Relaxed structures from a DFT study of these cases:
- pseudomorphic Pb on Nb(100)
- Pb (Fm-3m)

They can include metastable forms and reference structures, such as a clean host or a free molecule. Learned potentials proposed many of the starting structures, and made any amorphous part.

Whole layers (Nb10Pb), relaxed in r2SCAN+rVV10 with the first 2 atoms held:
11
Lattice="3.2937 0 0 0 3.2937 0 0 0 36.8" pbc="T T F"
Nb 0 0 2
Nb 1.647 1.647 3.647
Nb 0.001 0.001 5.251
Nb 1.649 1.649 6.945
Nb 0.004 0.004 8.584
Nb 1.653 1.653 10.234
Nb 0.008 0.008 11.862
Nb 1.656 1.656 13.55
Nb 0.01 0.01 15.17
Nb 1.657 1.657 16.686
Pb 0.011 0.011 18.728

Whole layers (Nb10Pb), relaxed in PBEsol with the first 2 atoms held:
11
Lattice="3.2714 0 0 0 3.2714 0 0 0 36.5509" pbc="T T F"
Nb 0 0 1.986
Nb 1.636 1.636 3.622
Nb 0.001 0.001 5.215
Nb 1.638 1.638 6.898
Nb 0.005 0.005 8.523
Nb 1.643 1.643 10.166
Nb 0.009 0.009 11.781
Nb 1.646 1.646 13.455
Nb 0.011 0.011 15.062
Nb 1.648 1.648 16.573
Pb 0.013 0.013 18.639

Whole layers (Nb10Pb), relaxed in rev-vdW-DF2 with the first 2 atoms held:
11
Lattice="3.2925 0 0 0 3.2925 0 0 0 36.7867" pbc="T T F"
Nb 0 0 1.999
Nb 1.646 1.646 3.646
Nb 0 0 5.252
Nb 1.647 1.647 6.943
Nb 0 0 8.579
Nb 1.646 1.646 10.232
Nb 3.292 3.292 11.857
Nb 1.645 1.645 13.544
Nb 3.292 3.292 15.161
Nb 1.645 1.645 16.682
Pb 3.292 3.292 18.809

Whole layers (Nb10Pb), relaxed in RPBE with the first 2 atoms held:
11
Lattice="3.3291 0 0 0 3.3291 0 0 0 37.1956" pbc="T T F"
Nb 0 0 2.022
Nb 1.665 1.665 3.686
Nb 0 0 5.306
Nb 1.664 1.664 7.016
Nb 3.329 3.329 8.671
Nb 1.664 1.664 10.34
Nb 3.329 3.329 11.983
Nb 1.664 1.664 13.691
Nb 0 0 15.324
Nb 1.664 1.664 16.854
Pb 3.328 3.328 19.03

Whole layers (Nb10Pb2), relaxed in r2SCAN+rVV10 with the first 2 atoms held:
12
Lattice="3.2937 0 0 0 3.2937 0 0 0 36.8" pbc="T T F"
Nb 0 0 2
Nb 1.647 1.647 3.647
Nb 0.001 0.001 5.249
Nb 1.652 1.652 6.946
Nb 0.011 0.011 8.588
Nb 1.663 1.663 10.232
Nb 0.02 0.02 11.864
Nb 1.67 1.67 13.566
Nb 0.025 0.025 15.163
Nb 1.673 1.673 16.702
Pb 0.026 0.026 18.715
Pb 0.028 0.028 21.771

Whole layers (Nb10Pb2), relaxed in PBEsol with the first 2 atoms held:
12
Lattice="3.2714 0 0 0 3.2714 0 0 0 36.5509" pbc="T T F"
Nb 0 0 1.986
Nb 1.636 1.636 3.622
Nb 0.001 0.001 5.214
Nb 1.639 1.639 6.899
Nb 0.006 0.006 8.526
Nb 1.644 1.644 10.163
Nb 0.011 0.011 11.783
Nb 1.648 1.648 13.469
Nb 0.013 0.013 15.058
Nb 1.65 1.65 16.593
Pb 0.014 0.014 18.611
Pb 0.013 0.013 21.664

Whole layers (Nb10Pb2), relaxed in rev-vdW-DF2 with the first 2 atoms held:
12
Lattice="3.2925 0 0 0 3.2925 0 0 0 36.7867" pbc="T T F"
Nb 0 0 1.999
Nb 1.646 1.646 3.646
Nb 0 0 5.251
Nb 1.648 1.648 6.945
Nb 0.004 0.004 8.582
Nb 1.652 1.652 10.23
Nb 0.008 0.008 11.86
Nb 1.656 1.656 13.555
Nb 0.012 0.012 15.158
Nb 1.66 1.66 16.701
Pb 0.013 0.013 18.751
Pb 0.003 0.003 21.852

Whole layers (Nb10Pb2), relaxed in RPBE with the first 2 atoms held:
12
Lattice="3.3291 0 0 0 3.3291 0 0 0 37.1956" pbc="T T F"
Nb 0 0 2.022
Nb 1.665 1.665 3.686
Nb 3.328 3.328 5.305
Nb 1.661 1.661 7.018
Nb 3.322 3.322 8.674
Nb 1.654 1.654 10.338
Nb 3.315 3.315 11.986
Nb 1.648 1.648 13.702
Nb 3.311 3.311 15.321
Nb 1.644 1.644 16.873
Pb 3.309 3.309 18.963
Pb 3.305 3.305 22.122

Whole layers (Nb10Pb3), relaxed in r2SCAN+rVV10 with the first 2 atoms held:
13
Lattice="3.2937 0 0 0 3.2937 0 0 0 36.8" pbc="T T F"
Nb 0 0 2
Nb 1.647 1.647 3.647
Nb 0.002 0.002 5.25
Nb 1.654 1.654 6.946
Nb 0.013 0.013 8.585
Nb 1.663 1.663 10.233
Nb 0.019 0.019 11.864
Nb 1.671 1.671 13.558
Nb 0.03 0.03 15.169
Nb 1.682 1.682 16.698
Pb 0.018 0.018 18.69
Pb 0.893 0.893 21.77
Pb 2.811 2.811 24.36

Whole layers (Nb10Pb3), relaxed in PBEsol with the first 2 atoms held:
13
Lattice="3.2714 0 0 0 3.2714 0 0 0 36.5509" pbc="T T F"
Nb 0 0 1.986
Nb 1.636 1.636 3.622
Nb 0.001 0.001 5.215
Nb 1.639 1.639 6.898
Nb 0.006 0.006 8.524
Nb 1.645 1.645 10.164
Nb 0.014 0.014 11.783
Nb 1.654 1.654 13.463
Nb 0.022 0.022 15.062
Nb 1.661 1.661 16.58
Pb 0.027 0.027 18.63
Pb 1.67 1.67 21.525
Pb 0.034 0.034 24.048

Whole layers (Nb10Pb3), relaxed in rev-vdW-DF2 with the first 2 atoms held:
13
Lattice="3.2925 0 0 0 3.2925 0 0 0 36.7867" pbc="T T F"
Nb 0 0 1.999
Nb 1.646 1.646 3.646
Nb 0 0 5.252
Nb 1.645 1.645 6.944
Nb 3.291 3.291 8.579
Nb 1.644 1.644 10.232
Nb 3.289 3.289 11.859
Nb 1.642 1.642 13.549
Nb 3.288 3.288 15.16
Nb 1.641 1.641 16.687
Pb 3.287 3.287 18.777
Pb 1.638 1.638 21.757
Pb 3.285 3.285 24.326

Whole layers (Nb10Pb3), relaxed in RPBE with the first 2 atoms held:
13
Lattice="3.3291 0 0 0 3.3291 0 0 0 37.1956" pbc="T T F"
Nb 0 0 2.022
Nb 1.665 1.665 3.686
Nb 0.001 0.001 5.306
Nb 1.668 1.668 7.017
Nb 0.007 0.007 8.672
Nb 1.674 1.674 10.34
Nb 0.012 0.012 11.986
Nb 1.679 1.679 13.697
Nb 0.016 0.016 15.325
Nb 1.682 1.682 16.859
Pb 0.018 0.018 19.003
Pb 1.702 1.702 22.181
Pb 0.035 0.035 24.776

Whole layers (Nb10Pb3), relaxed in r2SCAN+rVV10 with the first 2 atoms held:
13
Lattice="3.2937 0 0 0 3.2937 0 0 0 36.8" pbc="T T F"
Nb 0 0 2
Nb 1.647 1.647 3.647
Nb 3.291 3.291 5.25
Nb 1.637 1.637 6.946
Nb 3.274 3.274 8.586
Nb 1.62 1.62 10.234
Nb 3.263 3.263 11.864
Nb 1.616 1.616 13.558
Nb 3.268 3.268 15.169
Nb 1.629 1.629 16.692
Pb 3.273 3.273 18.721
Pb 1.489 1.489 21.72
Pb 3.191 3.191 24.231

Whole layers (Nb10Pb3), relaxed in r2SCAN+rVV10 with the first 2 atoms held:
13
Lattice="3.2937 0 0 0 3.2937 0 0 0 36.8" pbc="T T F"
Nb 0 0 2
Nb 1.647 1.647 3.647
Nb 3.292 3.292 5.25
Nb 1.641 1.641 6.946
Nb 3.283 3.283 8.586
Nb 1.632 1.632 10.234
Nb 3.274 3.274 11.864
Nb 1.625 1.625 13.558
Nb 3.269 3.269 15.169
Nb 1.621 1.621 16.692
Pb 3.268 3.268 18.723
Pb 1.634 1.634 21.718
Pb 3.275 3.275 24.226

Whole layers (Nb10Pb, net moment 0.2 μB), relaxed in r2SCAN+rVV10 with the first 2 atoms held:
11
Lattice="3.2937 0 0 0 3.2937 0 0 0 36.8" pbc="T T F"
Nb 0 0 2
Nb 1.647 1.647 3.647
Nb 0 0 5.239
Nb 1.647 1.647 6.952
Nb 0 0 8.583
Nb 1.647 1.647 10.206
Nb 0.001 0.001 11.901
Nb 1.647 1.647 13.522
Nb 0.001 0.001 15.046
Pb 1.648 1.648 16.852
Nb 0.001 0.001 18.613

Whole layers (Nb10Pb), relaxed in PBEsol with the first 2 atoms held:
11
Lattice="3.2714 0 0 0 3.2714 0 0 0 36.5509" pbc="T T F"
Nb 0 0 1.986
Nb 1.636 1.636 3.622
Nb 0.001 0.001 5.204
Nb 1.64 1.64 6.906
Nb 0.005 0.005 8.524
Nb 1.642 1.642 10.142
Nb 0.006 0.006 11.824
Nb 1.642 1.642 13.431
Nb 0.006 0.006 14.96
Pb 1.642 1.642 16.777
Nb 0.006 0.006 18.534

Whole layers (Nb10Pb), relaxed in rev-vdW-DF2 with the first 2 atoms held:
11
Lattice="3.2925 0 0 0 3.2925 0 0 0 36.7867" pbc="T T F"
Nb 0 0 1.999
Nb 1.646 1.646 3.646
Nb 0 0 5.241
Nb 1.646 1.646 6.95
Nb 0 0 8.581
Nb 1.646 1.646 10.208
Nb 0 0 11.9
Nb 1.647 1.647 13.518
Nb 0 0 15.051
Pb 1.647 1.647 16.904
Nb 0 0 18.694

Whole layers (Nb10Pb), relaxed in RPBE with the first 2 atoms held:
11
Lattice="3.3291 0 0 0 3.3291 0 0 0 37.1956" pbc="T T F"
Nb 0 0 2.022
Nb 1.665 1.665 3.686
Nb 0 0 5.295
Nb 1.665 1.665 7.024
Nb 0 0 8.672
Nb 1.665 1.665 10.314
Nb 0 0 12.025
Nb 1.665 1.665 13.664
Nb 0 0 15.198
Pb 1.665 1.665 17.082
Nb 0 0 18.888
